Relaxed structures: P42/mmc PtS(100) on P63/mmc MoTe2(0001)

2 cells of PtS(100) on 4 of MoTe2(0001), with [010] along [11-20]; the film is strained by +2.0% and +0.3% in the plane and −0.8% along its normal. The learned potential PET-MAD placed the film on the substrate, for up to three pairs of terminations. DFT then relaxed up to 6 Å on each side of the interface, with the rest of the substrate held and the rest of the film rigid, and the same atoms of each slab alone.

The interface (16 Mo, 28 Pt, 28 S and 32 Te atoms), relaxed in r2SCAN+rVV10:
104
Lattice="3.5458 0 0 0 12.2831 0 0 0 64" pbc="T T F"
Te 1.768 1.024 6.853
Te 3.541 4.094 6.853
Te 1.768 7.165 6.853
Te 3.541 10.236 6.853
Mo 3.539 2.048 8.642
Mo 1.766 5.119 8.642
Mo 3.539 8.19 8.642
Mo 1.766 11.26 8.642
Te 1.767 1.024 10.436
Te 3.54 4.094 10.436
Te 1.767 7.165 10.436
Te 3.54 10.236 10.436
Te 0 2.047 13.914
Te 1.773 5.118 13.914
Te 0 8.189 13.914
Te 1.773 11.259 13.914
Mo 1.773 1.024 15.709
Mo 0 4.094 15.709
Mo 1.773 7.165 15.709
Mo 0 10.236 15.709
Te 0 2.047 17.505
Te 1.773 5.118 17.505
Te 0 8.189 17.505
Te 1.773 11.259 17.505
Te 1.773 1.024 21.034
Te 0 4.094 21.034
Te 1.773 7.165 21.034
Te 0 10.236 21.034
Mo 0 2.047 22.829
Mo 1.773 5.118 22.829
Mo 0 8.189 22.829
Mo 1.773 11.259 22.829
Te 1.773 1.024 24.624
Te 0 4.094 24.624
Te 1.773 7.165 24.624
Te 0 10.236 24.624
Te 1.762 5.155 28.047
Te 3.534 2.036 28.09
Te 3.535 8.212 28.108
Te 1.762 11.235 28.099
Mo 3.535 4.13 29.833
Mo 1.761 0.984 29.868
Mo 1.762 7.175 29.885
Mo 3.535 10.256 29.921
Te 3.534 2.114 31.653
Te 1.762 5.124 31.66
Te 3.535 8.163 31.71
Te 1.763 11.238 31.721
Pt 1.764 0.951 33.492
S 1.764 2.619 35.131
S 1.763 5.634 35.103
S 1.761 8.805 35.05
Pt 3.536 4.106 35.195
Pt 3.534 10.313 35.264
S 1.761 11.786 35.272
Pt 1.763 7.238 36.757
Pt 1.763 1.115 36.88
S 1.764 5.734 38.534
S 1.763 8.8 38.509
S 1.764 2.701 38.573
Pt 3.537 4.213 38.558
Pt 3.536 10.329 38.552
S 1.763 11.844 38.594
Pt 1.764 1.138 40.273
Pt 1.764 7.279 40.273
S 1.766 2.69 41.996
Pt 3.537 4.208 41.996
S 1.762 5.726 41.997
S 1.766 8.832 41.996
Pt 3.537 10.35 41.996
S 1.762 11.868 41.997
Pt 1.764 1.138 43.72
Pt 1.764 7.279 43.72
S 1.766 2.69 45.444
Pt 3.537 4.208 45.443
S 1.762 5.726 45.444
S 1.766 8.832 45.444
Pt 3.537 10.35 45.443
S 1.762 11.868 45.444
Pt 1.764 1.138 47.167
Pt 1.764 7.279 47.167
S 1.766 2.69 48.891
Pt 3.537 4.208 48.891
S 1.762 5.726 48.892
S 1.766 8.832 48.891
Pt 3.537 10.35 48.891
S 1.762 11.868 48.892
Pt 1.764 1.138 50.615
Pt 1.764 7.279 50.615
Pt 3.539 4.193 52.316
S 1.765 5.707 52.298
S 1.766 8.85 52.299
Pt 3.538 10.363 52.316
S 1.765 11.881 52.348
S 1.767 2.674 52.352
Pt 1.763 7.278 54
Pt 1.762 1.133 54.105
Pt 3.533 4.207 55.639
Pt 3.531 10.341 55.635
S 1.759 5.675 55.657
S 1.759 8.875 55.661
S 1.759 2.701 55.797
S 1.758 11.845 55.794
Pt 1.712 7.275 57.208

The strained slab of P42/mmc PtS(100) alone (28 Pt and 28 S atoms), relaxed in r2SCAN+rVV10:
56
Lattice="3.5458 0 0 0 12.2831 0 0 0 38.4" pbc="T T F"
Pt 1.739 1.149 7.402
S 1.756 5.702 8.817
S 1.757 8.88 8.818
S 1.756 2.727 8.971
Pt 3.529 4.176 8.957
Pt 3.53 10.406 8.957
S 1.756 11.854 8.973
Pt 1.76 7.29 10.503
Pt 1.759 1.15 10.636
S 1.763 2.723 12.343
Pt 3.535 4.236 12.314
S 1.762 5.762 12.274
S 1.763 8.821 12.272
Pt 3.536 10.347 12.314
S 1.762 11.861 12.343
Pt 1.763 1.151 14.028
Pt 1.763 7.292 14.028
S 1.765 2.703 15.752
Pt 3.536 4.221 15.751
S 1.761 5.739 15.753
S 1.765 8.844 15.752
Pt 3.536 10.363 15.751
S 1.761 11.881 15.753
Pt 1.763 1.151 17.476
Pt 1.763 7.292 17.476
S 1.765 2.703 19.2
Pt 3.536 4.221 19.199
S 1.761 5.739 19.2
S 1.765 8.844 19.2
Pt 3.536 10.363 19.199
S 1.761 11.881 19.2
Pt 1.763 1.151 20.923
Pt 1.763 7.292 20.923
S 1.765 2.703 22.647
Pt 3.536 4.221 22.646
S 1.761 5.739 22.647
S 1.765 8.844 22.647
Pt 3.536 10.363 22.646
S 1.761 11.881 22.647
Pt 1.763 1.151 24.371
Pt 1.763 7.292 24.371
S 1.766 2.687 26.108
Pt 3.538 4.205 26.072
S 1.764 5.72 26.054
S 1.765 8.862 26.054
Pt 3.537 10.376 26.072
S 1.764 11.894 26.104
Pt 1.762 7.291 27.755
Pt 1.761 1.145 27.861
Pt 3.532 4.219 29.394
S 1.758 5.688 29.413
S 1.758 8.888 29.416
Pt 3.53 10.354 29.391
S 1.757 11.858 29.549
S 1.758 2.714 29.553
Pt 1.711 7.287 30.964

The interface (16 Mo, 28 Pt, 28 S and 32 Te atoms), relaxed in r2SCAN+rVV10:
104
Lattice="3.5458 0 0 0 12.2831 0 0 0 64.8" pbc="T T F"
Te 1.768 1.024 6.521
Te 3.541 4.094 6.521
Te 1.768 7.165 6.521
Te 3.541 10.236 6.521
Mo 3.539 2.048 8.311
Mo 1.766 5.119 8.311
Mo 3.539 8.19 8.311
Mo 1.766 11.26 8.311
Te 1.767 1.024 10.105
Te 3.54 4.094 10.105
Te 1.767 7.165 10.105
Te 3.54 10.236 10.105
Te 0 2.047 13.582
Te 1.773 5.118 13.582
Te 0 8.189 13.582
Te 1.773 11.259 13.582
Mo 1.773 1.024 15.378
Mo 0 4.094 15.378
Mo 1.773 7.165 15.378
Mo 0 10.236 15.378
Te 0 2.047 17.173
Te 1.773 5.118 17.173
Te 0 8.189 17.173
Te 1.773 11.259 17.173
Te 1.773 1.024 20.702
Te 0 4.094 20.702
Te 1.773 7.165 20.702
Te 0 10.236 20.702
Mo 0 2.047 22.498
Mo 1.773 5.118 22.498
Mo 0 8.189 22.498
Mo 1.773 11.259 22.498
Te 1.773 1.024 24.293
Te 0 4.094 24.293
Te 1.773 7.165 24.293
Te 0 10.236 24.293
Te 0.049 2.07 27.724
Te 1.821 5.162 27.712
Te 0.049 8.239 27.728
Te 1.821 11.294 27.743
Mo 1.823 1.061 29.526
Mo 0.049 4.123 29.496
Mo 1.822 7.214 29.512
Mo 0.049 10.276 29.534
Te 0.05 2.091 31.317
Te 1.823 5.153 31.266
Te 0.05 8.225 31.319
Te 1.823 11.302 31.331
S 1.885 3.703 34.458
S 1.885 6.716 34.463
Pt 0.112 5.211 34.63
Pt 1.898 2.209 36.111
Pt 1.898 8.223 36.106
Pt 0.126 5.221 37.617
S 1.906 0.574 37.778
S 1.9 3.702 37.761
S 1.899 6.739 37.763
S 1.906 9.864 37.771
Pt 0.134 11.361 37.858
Pt 1.906 2.153 39.478
Pt 1.907 8.291 39.477
S 1.907 0.599 41.207
S 1.911 3.704 41.207
Pt 0.136 5.222 41.206
S 1.907 6.741 41.207
S 1.911 9.846 41.207
Pt 0.136 11.364 41.206
Pt 1.909 2.152 42.93
Pt 1.909 8.293 42.93
S 1.907 0.599 44.655
S 1.911 3.704 44.654
Pt 0.136 5.222 44.653
S 1.907 6.741 44.655
S 1.911 9.846 44.654
Pt 0.136 11.364 44.653
Pt 1.909 2.152 46.378
Pt 1.909 8.293 46.378
S 1.907 0.599 48.102
S 1.911 3.704 48.102
Pt 0.136 5.222 48.101
S 1.907 6.741 48.102
S 1.911 9.846 48.102
Pt 0.136 11.364 48.101
Pt 1.909 2.152 49.825
Pt 1.909 8.293 49.825
S 1.907 0.599 51.55
S 1.911 3.704 51.549
Pt 0.136 5.222 51.548
S 1.907 6.741 51.55
S 1.911 9.846 51.549
Pt 0.136 11.364 51.548
Pt 1.905 2.155 53.266
Pt 1.907 8.288 53.266
S 1.903 0.578 54.945
S 1.909 3.714 55
Pt 0.135 5.22 54.952
S 1.908 6.725 54.995
S 1.903 9.856 54.952
Pt 0.13 11.359 54.986
Pt 1.897 2.044 56.642
Pt 1.894 8.387 56.646
Pt 0.111 11.348 58.24
S 1.885 0.565 58.334
S 1.885 9.847 58.356

The strained slab of P42/mmc PtS(100) alone (28 Pt and 28 S atoms), relaxed in r2SCAN+rVV10:
56
Lattice="3.5458 0 0 0 12.2831 0 0 0 38.4" pbc="T T F"
S 1.93 3.738 7.267
S 1.93 6.74 7.267
Pt 0.157 5.239 7.45
Pt 1.931 2.244 8.928
Pt 1.931 8.234 8.928
Pt 0.158 5.24 10.427
S 1.931 0.598 10.594
S 1.931 3.724 10.585
S 1.931 6.756 10.585
S 1.932 9.881 10.593
Pt 0.159 11.381 10.68
Pt 1.934 2.171 12.3
Pt 1.934 8.309 12.3
S 1.934 0.617 14.03
S 1.938 3.722 14.029
Pt 0.163 5.24 14.028
S 1.934 6.759 14.03
S 1.938 9.864 14.029
Pt 0.163 11.382 14.028
Pt 1.936 2.17 15.753
Pt 1.936 8.311 15.753
S 1.934 0.617 17.477
S 1.938 3.722 17.476
Pt 0.163 5.24 17.476
S 1.934 6.759 17.477
S 1.938 9.864 17.476
Pt 0.163 11.382 17.476
Pt 1.936 2.17 19.2
Pt 1.936 8.311 19.2
S 1.934 0.617 20.924
S 1.938 3.722 20.924
Pt 0.163 5.24 20.923
S 1.934 6.759 20.924
S 1.938 9.864 20.924
Pt 0.163 11.382 20.923
Pt 1.936 2.17 22.648
Pt 1.936 8.311 22.648
S 1.934 0.617 24.372
S 1.938 3.722 24.371
Pt 0.163 5.24 24.37
S 1.934 6.759 24.372
S 1.938 9.864 24.371
Pt 0.163 11.382 24.37
Pt 1.932 2.173 26.088
Pt 1.934 8.306 26.088
S 1.93 0.596 27.767
S 1.936 3.732 27.823
Pt 0.162 5.238 27.774
S 1.935 6.743 27.817
S 1.93 9.874 27.774
Pt 0.157 11.377 27.808
Pt 1.924 2.062 29.464
Pt 1.921 8.405 29.469
Pt 0.138 11.366 31.062
S 1.912 0.583 31.157
S 1.912 9.865 31.178
